Relaxed structures from a DFT study of CH3 adsorbed on Al-terminated θ-CuAl2(001) precovered with 10.9 O per nm²

They can include metastable forms and reference structures, such as a clean host or a free molecule. Learned potentials proposed many of the starting structures, and made any amorphous part.

A slab (Al64CCu24H3O16), relaxed in rev-vdW-DF2 with the first 48 atoms held:
108
Lattice="12.0884 0 0 0 12.0884 0 0 0 25" pbc="T T F"
Al 3.979 0.957 6
Al 10.023 0.957 6
Al 0.957 2.065 6
Al 7.001 2.065 6
Al 5.088 3.979 6
Al 11.132 3.979 6
Al 2.065 5.088 6
Al 8.11 5.088 6
Al 3.979 7.001 6
Al 10.023 7.001 6
Al 0.957 8.11 6
Al 7.001 8.11 6
Al 5.088 10.023 6
Al 11.132 10.023 6
Al 2.065 11.132 6
Al 8.11 11.132 6
Cu 0 0 7.218
Cu 6.044 0 7.218
Cu 3.022 3.022 7.218
Cu 9.066 3.022 7.218
Cu 0 6.044 7.218
Cu 6.044 6.044 7.218
Cu 3.022 9.066 7.218
Cu 9.066 9.066 7.218
Al 2.065 0.957 8.435
Al 8.11 0.957 8.435
Al 5.088 2.065 8.435
Al 11.132 2.065 8.435
Al 0.957 3.979 8.435
Al 7.001 3.979 8.435
Al 3.979 5.088 8.435
Al 10.023 5.088 8.435
Al 2.065 7.001 8.435
Al 8.11 7.001 8.435
Al 5.088 8.11 8.435
Al 11.132 8.11 8.435
Al 0.957 10.023 8.435
Al 7.001 10.023 8.435
Al 3.979 11.132 8.435
Al 10.023 11.132 8.435
Cu 0 0 9.653
Cu 6.044 0 9.653
Cu 3.022 3.022 9.653
Cu 9.066 3.022 9.653
Cu 0 6.044 9.653
Cu 6.044 6.044 9.653
Cu 3.022 9.066 9.653
Cu 9.066 9.066 9.653
Al 7.019 2.049 10.785
Al 0.94 2.094 10.781
Al 2.057 5.088 10.753
Al 8.109 5.122 10.84
Al 0.982 8.141 10.788
Al 7.02 8.11 10.776
Al 2.047 11.086 10.772
Al 8.111 11.161 10.832
Al 3.988 0.973 10.882
Al 5.083 4.027 10.888
Al 4.011 7.058 10.911
Al 5.092 10.074 10.885
Al 10.115 1.056 10.991
Al 10.115 7.111 10.986
Al 11.047 10.123 11.048
Al 11.04 4.094 11.06
Cu 6.072 0.052 11.96
Cu 6.08 6.131 11.962
Cu 0.115 0.061 12.113
Cu 2.998 3.078 12.054
Cu 9.048 3.088 12.148
Cu 0.114 6.136 12.111
Cu 3.126 9.13 12.158
Cu 9.059 9.138 12.159
Al 1.588 1.551 13.442
Al 1.602 4.679 13.442
Al 1.618 7.624 13.442
Al 1.635 10.692 13.449
Al 6.996 1.51 13.71
Al 7.005 4.779 13.739
Al 6.947 7.585 13.739
Al 4.468 0.093 13.816
O 7.659 3.143 13.821
Al 4.497 3.157 13.818
Al 4.465 6.204 13.822
O 7.679 9.187 13.811
Al 6.958 10.793 13.762
O 2.666 0.104 14.14
O 2.662 6.14 14.141
O 0.758 9.18 14.143
O 0.785 3.139 14.174
Al 11.037 3.194 14.205
Al 11.026 9.234 14.208
O 7.975 0.123 14.445
Al 9.778 0.154 14.517
O 5.266 1.661 14.452
O 5.26 4.643 14.489
O 7.972 6.191 14.452
Al 9.774 6.207 14.528
O 5.29 7.681 14.557
Al 4.256 9.192 14.587
O 5.288 10.707 14.578
O 10.439 1.688 14.769
O 10.455 4.688 14.816
O 10.446 7.731 14.796
O 10.469 10.733 14.826
C 3.168 9.184 16.228
H 2.529 8.293 16.337
H 2.519 10.066 16.345
H 3.876 9.184 17.076

A slab (Al64CCu24H3O16), relaxed in rev-vdW-DF2 with the first 48 atoms held:
108
Lattice="12.0884 0 0 0 12.0884 0 0 0 25" pbc="T T F"
Al 3.979 0.957 6
Al 10.023 0.957 6
Al 0.957 2.065 6
Al 7.001 2.065 6
Al 5.088 3.979 6
Al 11.132 3.979 6
Al 2.065 5.088 6
Al 8.11 5.088 6
Al 3.979 7.001 6
Al 10.023 7.001 6
Al 0.957 8.11 6
Al 7.001 8.11 6
Al 5.088 10.023 6
Al 11.132 10.023 6
Al 2.065 11.132 6
Al 8.11 11.132 6
Cu 0 0 7.218
Cu 6.044 0 7.218
Cu 3.022 3.022 7.218
Cu 9.066 3.022 7.218
Cu 0 6.044 7.218
Cu 6.044 6.044 7.218
Cu 3.022 9.066 7.218
Cu 9.066 9.066 7.218
Al 2.065 0.957 8.435
Al 8.11 0.957 8.435
Al 5.088 2.065 8.435
Al 11.132 2.065 8.435
Al 0.957 3.979 8.435
Al 7.001 3.979 8.435
Al 3.979 5.088 8.435
Al 10.023 5.088 8.435
Al 2.065 7.001 8.435
Al 8.11 7.001 8.435
Al 5.088 8.11 8.435
Al 11.132 8.11 8.435
Al 0.957 10.023 8.435
Al 7.001 10.023 8.435
Al 3.979 11.132 8.435
Al 10.023 11.132 8.435
Cu 0 0 9.653
Cu 6.044 0 9.653
Cu 3.022 3.022 9.653
Cu 9.066 3.022 9.653
Cu 0 6.044 9.653
Cu 6.044 6.044 9.653
Cu 3.022 9.066 9.653
Cu 9.066 9.066 9.653
Al 7.016 2.064 10.724
Al 10.064 0.923 10.823
Al 2.026 5.073 10.753
Al 0.994 8.102 10.807
Al 7.055 8.054 10.803
Al 5.163 10.057 10.812
Al 1.958 11.085 10.848
Al 8.023 11.123 10.84
Al 3.934 0.977 10.867
Al 5.104 4.027 10.875
Al 4.015 6.978 10.858
Al 10.027 6.99 10.943
Al 11.052 10.019 10.927
Al 1.053 1.955 11.039
Al 11.112 4.041 11.04
Al 8.086 4.957 11.044
Cu 5.923 0.103 12.036
Cu 6.078 6.125 12.004
Cu 3.166 9.098 11.953
Cu 9.155 2.837 12.13
Cu 3.1 3.166 12.056
Cu 9.039 9.102 12.14
Cu 0.113 6.164 12.161
Cu 11.992 11.968 12.167
Al 7.448 1.543 13.334
Al 11.082 8.251 13.397
Al 1.707 4.706 13.453
Al 10.018 0.607 13.645
Al 1.726 7.696 13.567
Al 1.512 10.497 13.555
Al 2.174 1.72 13.847
Al 6.848 4.694 13.83
Al 6.965 7.569 13.813
O 7.663 9.197 13.838
Al 7.009 10.847 13.781
Al 4.721 3.143 13.942
Al 4.458 6.289 13.872
Al 4.351 0.057 13.967
O 2.947 9.146 13.952
O 6.551 2.896 14.114
O 0.508 9.012 14.05
O 2.497 11.929 14.13
O 8.278 0.082 14.165
O 2.663 6.232 14.167
O 1.057 3.196 14.434
Al 11.332 3.124 14.583
O 5.101 4.793 14.605
O 7.861 6.029 14.6
O 5.308 7.732 14.625
O 3.921 1.729 14.666
Al 9.641 5.944 14.738
O 10.278 7.504 14.732
O 5.319 10.746 14.675
O 10.814 1.528 14.874
O 10.462 4.506 15.085
Al 4.389 9.222 15.114
C 3.741 9.219 16.951
H 3.144 8.318 17.172
H 3.1 10.091 17.159
H 4.566 9.245 17.679

A slab (Al64Cu24O16), relaxed in rev-vdW-DF2 with the first 48 atoms held:
104
Lattice="12.0884 0 0 0 12.0884 0 0 0 25" pbc="T T F"
Al 3.979 0.957 6
Al 10.023 0.957 6
Al 0.957 2.065 6
Al 7.001 2.065 6
Al 5.088 3.979 6
Al 11.132 3.979 6
Al 2.065 5.088 6
Al 8.11 5.088 6
Al 3.979 7.001 6
Al 10.023 7.001 6
Al 0.957 8.11 6
Al 7.001 8.11 6
Al 5.088 10.023 6
Al 11.132 10.023 6
Al 2.065 11.132 6
Al 8.11 11.132 6
Cu 0 0 7.218
Cu 6.044 0 7.218
Cu 3.022 3.022 7.218
Cu 9.066 3.022 7.218
Cu 0 6.044 7.218
Cu 6.044 6.044 7.218
Cu 3.022 9.066 7.218
Cu 9.066 9.066 7.218
Al 2.065 0.957 8.435
Al 8.11 0.957 8.435
Al 5.088 2.065 8.435
Al 11.132 2.065 8.435
Al 0.957 3.979 8.435
Al 7.001 3.979 8.435
Al 3.979 5.088 8.435
Al 10.023 5.088 8.435
Al 2.065 7.001 8.435
Al 8.11 7.001 8.435
Al 5.088 8.11 8.435
Al 11.132 8.11 8.435
Al 0.957 10.023 8.435
Al 7.001 10.023 8.435
Al 3.979 11.132 8.435
Al 10.023 11.132 8.435
Cu 0 0 9.653
Cu 6.044 0 9.653
Cu 3.022 3.022 9.653
Cu 9.066 3.022 9.653
Cu 0 6.044 9.653
Cu 6.044 6.044 9.653
Cu 3.022 9.066 9.653
Cu 9.066 9.066 9.653
Al 0.941 2.102 10.777
Al 7.032 2.058 10.783
Al 2.05 5.084 10.752
Al 8.116 5.114 10.835
Al 0.94 8.147 10.776
Al 7.032 8.102 10.783
Al 2.049 11.127 10.753
Al 8.116 11.157 10.835
Al 4.002 0.983 10.893
Al 5.09 4.019 10.886
Al 4.003 7.029 10.893
Al 5.091 10.063 10.886
Al 10.108 1.065 10.992
Al 10.11 7.108 10.992
Al 11.038 4.095 11.056
Al 11.038 10.139 11.057
Cu 6.094 0.072 11.96
Cu 6.095 6.115 11.96
Cu 0.098 0.087 12.117
Cu 3.012 3.086 12.059
Cu 0.101 6.13 12.115
Cu 3.012 9.13 12.058
Cu 9.06 3.093 12.16
Cu 9.06 9.134 12.161
Al 1.591 1.57 13.437
Al 1.613 4.687 13.436
Al 1.591 7.614 13.436
Al 1.611 10.73 13.437
Al 7.017 1.533 13.71
Al 7.016 7.577 13.711
Al 7.024 10.836 13.749
Al 4.468 0.148 13.798
Al 4.513 3.178 13.821
O 7.678 3.162 13.847
Al 7.024 4.793 13.752
Al 4.468 6.193 13.798
Al 4.513 9.223 13.821
O 7.679 9.205 13.846
O 2.668 0.116 14.136
O 2.668 6.16 14.136
O 0.799 3.154 14.176
Al 11.053 3.214 14.219
O 0.799 9.195 14.174
Al 11.053 9.254 14.217
O 8.01 0.154 14.456
Al 9.818 0.18 14.511
O 5.284 1.683 14.463
O 5.273 4.663 14.508
O 8.007 6.2 14.462
Al 9.815 6.225 14.525
O 5.282 7.728 14.464
O 5.274 10.707 14.507
O 10.472 1.709 14.801
O 10.491 4.709 14.84
O 10.474 7.752 14.809
O 10.495 10.754 14.833
